Relaxed structures from a DFT study of these cases:
- interstitial In in CoSi2 (Fm-3m)
- In on Co's site in CoSi2 (Fm-3m)
- In on Si's site in CoSi2 (Fm-3m)

They can include metastable forms and reference structures, such as a clean host or a free molecule. Learned potentials proposed many of the starting structures, and made any amorphous part.

A periodic cell (Co64InSi128), relaxed in r2SCAN:
193
Lattice="0 10.632 10.632 10.632 0 10.632 10.632 10.632 0" pbc="T T T"
Co 7.974 7.974 0.004
Co 2.658 2.658 0.061
Si 1.174 1.174 1.174
Si 4.142 4.142 1.174
Si 6.66 6.66 1.334
Si 9.288 9.288 1.334
Co 2.658 0.061 2.658
Co 0.061 2.658 2.658
In 2.658 2.658 2.658
Co 5.255 2.658 2.658
Co 2.658 5.255 2.658
Si 6.662 3.995 3.995
Si 9.305 6.643 3.982
Si 3.995 6.662 3.995
Si 6.66 6.66 3.982
Si 6.643 9.305 3.982
Si 9.288 9.288 3.982
Si 11.953 9.286 3.995
Si 9.286 11.953 3.995
Si 4.142 1.174 4.142
Si 1.174 4.142 4.142
Si 4.142 4.142 4.142
Si 11.806 11.806 4.142
Co 2.658 2.658 5.255
Co 10.631 5.317 5.317
Co 7.974 7.974 5.312
Co 5.317 10.631 5.317
Co 5.382 5.382 5.382
Co 10.566 10.566 5.382
Si 9.305 3.982 6.643
Si 9.307 6.641 6.641
Si 11.966 6.643 6.643
Si 3.982 9.305 6.643
Si 6.641 9.307 6.641
Si 6.643 11.966 6.643
Si 6.66 1.334 6.66
Si 3.995 3.995 6.662
Si 6.66 3.982 6.66
Si 1.334 6.66 6.66
Si 3.982 6.66 6.66
Si 6.68 6.68 6.68
Si 9.268 9.268 6.68
Si 11.966 9.288 6.66
Si 14.614 9.288 6.66
Si 9.288 11.966 6.66
Si 11.953 11.953 6.662
Si 14.627 11.953 6.662
Si 9.288 14.614 6.66
Si 11.953 14.627 6.662
Co 7.974 0.004 7.974
Co 7.974 5.312 7.974
Co 0.004 7.974 7.974
Co 5.312 7.974 7.974
Co 10.636 7.974 7.974
Co 15.944 7.974 7.974
Co 7.974 10.636 7.974
Co 13.29 10.64 7.969
Co 10.64 13.29 7.969
Co 15.939 13.29 7.969
Co 7.974 15.944 7.974
Co 13.29 15.939 7.969
Si 9.288 1.334 9.288
Si 6.643 3.982 9.305
Si 9.288 3.982 9.288
Si 11.953 3.995 9.286
Si 3.982 6.643 9.305
Si 6.641 6.641 9.307
Si 9.268 6.68 9.268
Si 11.966 6.66 9.288
Si 14.614 6.66 9.288
Si 1.334 9.288 9.288
Si 3.982 9.288 9.288
Si 6.68 9.268 9.268
Si 9.307 9.307 9.307
Si 11.966 9.305 9.305
Si 14.614 9.305 9.305
Si 17.273 9.307 9.307
Si 3.995 11.953 9.286
Si 6.66 11.966 9.288
Si 9.305 11.966 9.305
Si 11.962 11.962 9.314
Si 14.618 11.962 9.314
Si 17.275 11.966 9.305
Si 6.66 14.614 9.288
Si 9.305 14.614 9.305
Si 11.962 14.618 9.314
Si 14.618 14.618 9.314
Si 9.307 17.273 9.307
Si 11.966 17.275 9.305
Co 5.317 5.317 10.631
Co 10.566 5.382 10.566
Co 7.974 7.974 10.636
Co 13.29 7.969 10.64
Co 5.382 10.566 10.566
Co 10.631 10.631 10.631
Co 15.949 10.631 10.631
Co 7.969 13.29 10.64
Co 13.29 13.29 10.637
Co 18.611 13.29 10.64
Co 10.631 15.949 10.631
Co 13.29 18.611 10.64
Si 11.806 4.142 11.806
Si 4.142 11.806 11.806
Si 9.286 3.995 11.953
Si 6.643 6.643 11.966
Si 9.288 6.66 11.966
Si 11.953 6.662 11.953
Si 14.627 6.662 11.953
Si 3.995 9.286 11.953
Si 6.66 9.288 11.966
Si 9.305 9.305 11.966
Si 11.962 9.314 11.962
Si 14.618 9.314 11.962
Si 17.275 9.305 11.966
Si 6.662 11.953 11.953
Si 9.314 11.962 11.962
Si 11.959 11.959 11.959
Si 14.621 11.959 11.959
Si 17.266 11.962 11.962
Si 19.918 11.953 11.953
Si 6.662 14.627 11.953
Si 9.314 14.618 11.962
Si 11.959 14.621 11.959
Si 14.621 14.621 11.959
Si 17.266 14.618 11.962
Si 9.305 17.275 11.966
Si 11.962 17.266 11.962
Si 14.618 17.266 11.962
Si 11.953 19.918 11.953
Co 10.64 7.969 13.29
Co 15.939 7.969 13.29
Co 7.969 10.64 13.29
Co 13.29 10.637 13.29
Co 18.611 10.64 13.29
Co 10.637 13.29 13.29
Co 15.943 13.29 13.29
Co 7.969 15.939 13.29
Co 13.29 15.943 13.29
Co 18.611 15.939 13.29
Co 10.64 18.611 13.29
Co 15.939 18.611 13.29
Si 9.288 6.66 14.614
Si 11.953 6.662 14.627
Si 6.66 9.288 14.614
Si 9.305 9.305 14.614
Si 11.962 9.314 14.618
Si 14.618 9.314 14.618
Si 6.662 11.953 14.627
Si 9.314 11.962 14.618
Si 11.959 11.959 14.621
Si 14.621 11.959 14.621
Si 17.266 11.962 14.618
Si 9.314 14.618 14.618
Si 11.959 14.621 14.621
Si 14.621 14.621 14.621
Si 17.266 14.618 14.618
Si 19.918 14.627 14.627
Si 11.962 17.266 14.618
Si 14.618 17.266 14.618
Si 17.275 17.275 14.614
Si 14.627 19.918 14.627
Co 7.974 7.974 15.944
Co 13.29 7.969 15.939
Co 10.631 10.631 15.949
Co 7.969 13.29 15.939
Co 13.29 13.29 15.943
Co 18.611 13.29 15.939
Co 15.949 15.949 15.949
Co 13.29 18.611 15.939
Co 21.198 16.014 16.014
Co 16.014 21.198 16.014
Si 9.307 9.307 17.273
Si 11.966 9.305 17.275
Si 9.305 11.966 17.275
Si 11.962 11.962 17.266
Si 14.618 11.962 17.266
Si 11.962 14.618 17.266
Si 14.618 14.618 17.266
Si 17.275 14.614 17.275
Si 14.614 17.275 17.275
Si 17.273 17.273 17.273
Si 19.9 17.312 17.312
Si 17.312 19.9 17.312
Co 13.29 10.64 18.611
Co 10.64 13.29 18.611
Co 15.939 13.29 18.611
Co 13.29 15.939 18.611
Si 11.953 11.953 19.918
Si 14.627 14.627 19.918
Si 17.312 17.312 19.9
Si 19.9 19.9 19.9
Co 16.014 16.014 21.198
Co 21.198 21.198 21.198

A periodic cell (Co63InSi128), relaxed in r2SCAN:
192
Lattice="0 10.632 10.632 10.632 0 10.632 10.632 10.632 0" pbc="T T T"
In 0 0 0
Co 2.679 2.679 0
Co 5.316 5.316 0
Co 7.953 7.953 0
Si 4.001 4.001 1.337
Si 6.631 6.631 1.337
Si 1.502 1.502 1.502
Si 9.13 9.13 1.502
Co 2.679 0 2.679
Co 0 2.679 2.679
Co 5.322 2.662 2.662
Co 2.662 5.322 2.662
Co 7.97 5.31 2.662
Co 5.31 7.97 2.662
Co 10.632 7.953 2.679
Co 7.953 10.632 2.679
Si 4.001 1.337 4.001
Si 1.337 4.001 4.001
Si 3.989 3.989 3.989
Si 6.644 3.988 3.988
Si 3.988 6.644 3.988
Si 6.643 6.643 3.989
Si 9.295 6.631 4.001
Si 6.631 9.295 4.001
Si 9.302 9.302 4.031
Si 11.962 9.302 4.031
Si 9.302 11.962 4.031
Si 11.962 11.962 4.031
Co 5.316 0 5.316
Co 2.662 2.662 5.322
Co 7.97 2.662 5.31
Co 0 5.316 5.316
Co 5.316 5.316 5.316
Co 10.632 5.316 5.316
Co 2.662 7.97 5.31
Co 7.97 7.97 5.322
Co 13.294 7.97 5.322
Co 5.316 10.632 5.316
Co 10.632 10.632 5.328
Co 7.97 13.294 5.322
Si 6.631 1.337 6.631
Si 3.988 3.988 6.644
Si 6.643 3.989 6.643
Si 9.295 4.001 6.631
Si 1.337 6.631 6.631
Si 3.989 6.643 6.643
Si 6.644 6.644 6.644
Si 9.305 6.647 6.647
Si 11.959 6.647 6.647
Si 4.001 9.295 6.631
Si 6.647 9.305 6.647
Si 14.617 9.305 6.647
Si 6.647 11.959 6.647
Si 14.617 11.959 6.647
Si 9.305 14.617 6.647
Si 11.959 14.617 6.647
Si 9.3 9.3 6.656
Si 11.964 9.3 6.656
Si 9.3 11.964 6.656
Si 11.964 11.964 6.656
Co 7.953 0 7.953
Co 5.31 2.662 7.97
Co 10.632 2.679 7.953
Co 2.662 5.31 7.97
Co 7.97 5.322 7.97
Co 13.294 5.322 7.97
Co 0 7.953 7.953
Co 5.322 7.97 7.97
Co 10.632 7.976 7.976
Co 15.942 7.97 7.97
Co 2.679 10.632 7.953
Co 7.976 10.632 7.976
Co 13.288 10.632 7.976
Co 5.322 13.294 7.97
Co 10.632 13.288 7.976
Co 7.97 15.942 7.97
Si 9.13 1.502 9.13
Si 1.502 9.13 9.13
Si 6.631 4.001 9.295
Si 9.302 4.031 9.302
Si 11.962 4.031 9.302
Si 4.001 6.631 9.295
Si 6.647 6.647 9.305
Si 14.617 6.647 9.305
Si 9.3 6.656 9.3
Si 11.964 6.656 9.3
Si 4.031 9.302 9.302
Si 6.656 9.3 9.3
Si 9.305 9.305 9.305
Si 11.959 9.305 9.305
Si 14.608 9.3 9.3
Si 17.233 9.302 9.302
Si 4.031 11.962 9.302
Si 6.656 11.964 9.3
Si 9.305 11.959 9.305
Si 11.959 11.959 9.305
Si 14.608 11.964 9.3
Si 17.233 11.962 9.302
Si 6.647 14.617 9.305
Si 9.3 14.608 9.3
Si 11.964 14.608 9.3
Si 14.617 14.617 9.305
Si 9.302 17.233 9.302
Si 11.962 17.233 9.302
Co 7.953 2.679 10.632
Co 5.316 5.316 10.632
Co 10.632 5.328 10.632
Co 2.679 7.953 10.632
Co 7.976 7.976 10.632
Co 13.288 7.976 10.632
Co 5.328 10.632 10.632
Co 10.632 10.632 10.632
Co 15.936 10.632 10.632
Co 7.976 13.288 10.632
Co 13.288 13.288 10.632
Co 10.632 15.936 10.632
Si 9.302 4.031 11.962
Si 11.962 4.031 11.962
Si 6.647 6.647 11.959
Si 14.617 6.647 11.959
Si 9.3 6.656 11.964
Si 11.964 6.656 11.964
Si 4.031 9.302 11.962
Si 6.656 9.3 11.964
Si 9.305 9.305 11.959
Si 11.959 9.305 11.959
Si 14.608 9.3 11.964
Si 17.233 9.302 11.962
Si 4.031 11.962 11.962
Si 6.656 11.964 11.964
Si 9.305 11.959 11.959
Si 11.959 11.959 11.959
Si 14.608 11.964 11.964
Si 17.233 11.962 11.962
Si 6.647 14.617 11.959
Si 9.3 14.608 11.964
Si 11.964 14.608 11.964
Si 14.617 14.617 11.959
Si 17.263 14.633 11.969
Si 9.302 17.233 11.962
Si 11.962 17.233 11.962
Si 14.633 17.263 11.969
Si 19.762 12.134 12.134
Si 12.134 19.762 12.134
Co 7.97 5.322 13.294
Co 5.322 7.97 13.294
Co 10.632 7.976 13.288
Co 7.976 10.632 13.288
Co 13.288 10.632 13.288
Co 10.632 13.288 13.288
Co 15.942 13.294 13.294
Co 13.294 15.942 13.294
Si 9.305 6.647 14.617
Si 11.959 6.647 14.617
Si 6.647 9.305 14.617
Si 9.3 9.3 14.608
Si 11.964 9.3 14.608
Si 14.617 9.305 14.617
Si 6.647 11.959 14.617
Si 9.3 11.964 14.608
Si 11.964 11.964 14.608
Si 14.617 11.959 14.617
Si 17.263 11.969 14.633
Si 9.305 14.617 14.617
Si 11.959 14.617 14.617
Si 14.62 14.62 14.62
Si 17.275 14.621 14.621
Si 19.927 14.633 14.633
Si 11.969 17.263 14.633
Si 14.621 17.275 14.621
Si 17.275 17.275 14.62
Si 14.633 19.927 14.633
Co 7.97 7.97 15.942
Co 10.632 10.632 15.936
Co 13.294 13.294 15.942
Co 15.948 15.948 15.948
Si 9.302 9.302 17.233
Si 11.962 9.302 17.233
Si 9.302 11.962 17.233
Si 11.962 11.962 17.233
Si 14.633 11.969 17.263
Si 11.969 14.633 17.263
Si 14.621 14.621 17.275
Si 17.275 14.62 17.275
Si 14.62 17.275 17.275
Si 17.275 17.275 17.275
Si 19.927 17.263 17.263
Si 17.263 19.927 17.263
Si 12.134 12.134 19.762
Si 19.762 19.762 19.762
Si 14.633 14.633 19.927
Si 17.263 17.263 19.927

A periodic cell (Co64InSi127), relaxed in r2SCAN:
192
Lattice="0 10.632 10.632 10.632 0 10.632 10.632 10.632 0" pbc="T T T"
Co 5.328 5.328 -0.002
Co 7.962 7.962 -0.002
In 1.329 1.329 1.329
Si 4.005 4.005 1.334
Si 6.645 6.645 1.338
Si 9.285 9.285 1.334
Co 5.326 2.667 2.667
Co 2.667 5.326 2.667
Co 7.975 5.315 2.659
Co 5.315 7.975 2.659
Co 10.623 7.964 2.667
Co 7.964 10.623 2.667
Si 4.005 1.334 4.005
Si 1.334 4.005 4.005
Si 3.993 3.993 3.993
Si 6.65 3.992 3.992
Si 3.992 6.65 3.992
Si 6.645 6.645 3.987
Si 9.298 6.64 3.992
Si 6.64 9.298 3.992
Si 9.297 9.297 3.993
Si 11.956 9.285 4.005
Si 9.285 11.956 4.005
Si 11.961 11.961 4.055
Co 5.328 -0.002 5.328
Co 2.667 2.667 5.326
Co 7.975 2.659 5.315
Co -0.002 5.328 5.328
Co 5.32 5.32 5.32
Co 10.63 5.315 5.315
Co 2.659 7.975 5.315
Co 7.97 7.97 5.32
Co 13.291 7.962 5.328
Co 5.315 10.63 5.315
Co 10.623 10.623 5.326
Co 7.962 13.291 5.328
Si 6.645 1.338 6.645
Si 3.992 3.992 6.65
Si 6.645 3.987 6.645
Si 9.298 3.992 6.64
Si 1.338 6.645 6.645
Si 3.987 6.645 6.645
Si 6.645 6.645 6.645
Si 9.303 6.645 6.645
Si 11.952 6.645 6.645
Si 3.992 9.298 6.64
Si 6.645 9.303 6.645
Si 9.298 9.298 6.65
Si 11.962 9.299 6.649
Si 6.645 11.952 6.645
Si 9.299 11.962 6.649
Si 14.623 11.96 6.649
Si 11.96 14.623 6.649
Si 14.619 9.303 6.652
Si 11.961 11.961 6.653
Si 9.303 14.619 6.652
Co 7.962 -0.002 7.962
Co 5.315 2.659 7.975
Co 10.623 2.667 7.964
Co 2.659 5.315 7.975
Co 7.97 5.32 7.97
Co 13.291 5.328 7.962
Co -0.002 7.962 7.962
Co 5.32 7.97 7.97
Co 10.63 7.975 7.975
Co 15.948 7.974 7.974
Co 2.667 10.623 7.964
Co 7.975 10.63 7.975
Co 13.289 10.633 7.975
Co 5.328 13.291 7.962
Co 10.633 13.289 7.975
Co 7.974 15.948 7.974
Si 9.285 1.334 9.285
Si 6.64 3.992 9.298
Si 9.297 3.993 9.297
Si 11.956 4.005 9.285
Si 3.992 6.64 9.298
Si 6.645 6.645 9.303
Si 9.298 6.65 9.298
Si 11.962 6.649 9.299
Si 14.619 6.652 9.303
Si 1.334 9.285 9.285
Si 3.993 9.297 9.297
Si 6.65 9.298 9.298
Si 9.304 9.304 9.304
Si 11.96 9.304 9.304
Si 14.618 9.304 9.304
Si 17.27 9.303 9.303
Si 4.005 11.956 9.285
Si 6.649 11.962 9.299
Si 9.304 11.96 9.304
Si 11.961 11.961 9.305
Si 14.618 11.962 9.304
Si 17.273 11.96 9.299
Si 6.652 14.619 9.303
Si 9.304 14.618 9.304
Si 11.962 14.618 9.304
Si 14.618 14.618 9.304
Si 9.303 17.27 9.303
Si 11.96 17.273 9.299
Co 7.964 2.667 10.623
Co 5.315 5.315 10.63
Co 10.623 5.326 10.623
Co 2.667 7.964 10.623
Co 7.975 7.975 10.63
Co 13.289 7.975 10.633
Co 5.326 10.623 10.623
Co 10.632 10.632 10.632
Co 15.947 10.633 10.633
Co 7.975 13.289 10.633
Co 13.29 13.29 10.632
Co 10.633 15.947 10.633
Si 9.285 4.005 11.956
Si 11.961 4.055 11.961
Si 6.645 6.645 11.952
Si 9.299 6.649 11.962
Si 14.623 6.649 11.96
Si 11.961 6.653 11.961
Si 4.005 9.285 11.956
Si 6.649 9.299 11.962
Si 9.304 9.304 11.96
Si 11.961 9.305 11.961
Si 14.618 9.304 11.962
Si 17.273 9.299 11.96
Si 4.055 11.961 11.961
Si 6.653 11.961 11.961
Si 9.305 11.961 11.961
Si 11.961 11.961 11.961
Si 14.616 11.961 11.961
Si 17.269 11.961 11.961
Si 19.867 11.961 11.961
Si 6.649 14.623 11.96
Si 9.304 14.618 11.962
Si 11.961 14.616 11.961
Si 14.618 14.618 11.96
Si 17.273 14.623 11.962
Si 9.299 17.273 11.96
Si 11.961 17.269 11.961
Si 14.623 17.273 11.962
Si 11.961 19.867 11.961
Co 7.962 5.328 13.291
Co 5.328 7.962 13.291
Co 10.633 7.975 13.289
Co 7.975 10.633 13.289
Co 13.29 10.632 13.29
Co 10.632 13.29 13.29
Co 15.947 13.289 13.289
Co 13.289 15.947 13.289
Co 21.178 13.376 13.376
Co 13.376 21.178 13.376
Si 11.96 6.649 14.623
Si 9.303 6.652 14.619
Si 6.652 9.303 14.619
Si 9.304 9.304 14.618
Si 11.962 9.304 14.618
Si 14.618 9.304 14.618
Si 6.649 11.96 14.623
Si 9.304 11.962 14.618
Si 11.961 11.961 14.616
Si 14.618 11.96 14.618
Si 17.273 11.962 14.623
Si 9.304 14.618 14.618
Si 11.96 14.618 14.618
Si 14.618 14.618 14.618
Si 17.27 14.619 14.619
Si 11.962 17.273 14.623
Si 14.619 17.27 14.619
Si 17.277 17.277 14.626
Si 19.894 14.66 14.66
Si 14.66 19.894 14.66
Co 7.974 7.974 15.948
Co 10.633 10.633 15.947
Co 13.289 13.289 15.947
Co 15.948 15.948 15.948
Si 9.303 9.303 17.27
Si 11.96 9.299 17.273
Si 9.299 11.96 17.273
Si 11.961 11.961 17.269
Si 14.623 11.962 17.273
Si 11.962 14.623 17.273
Si 14.619 14.619 17.27
Si 17.277 14.626 17.277
Si 14.626 17.277 17.277
Si 17.277 17.277 17.277
Si 19.928 17.277 17.277
Si 17.277 19.928 17.277
Si 11.961 11.961 19.867
Si 14.66 14.66 19.894
Si 17.277 17.277 19.928
Si 19.894 19.894 19.894
Co 13.376 13.376 21.178
Co 21.178 21.178 21.178
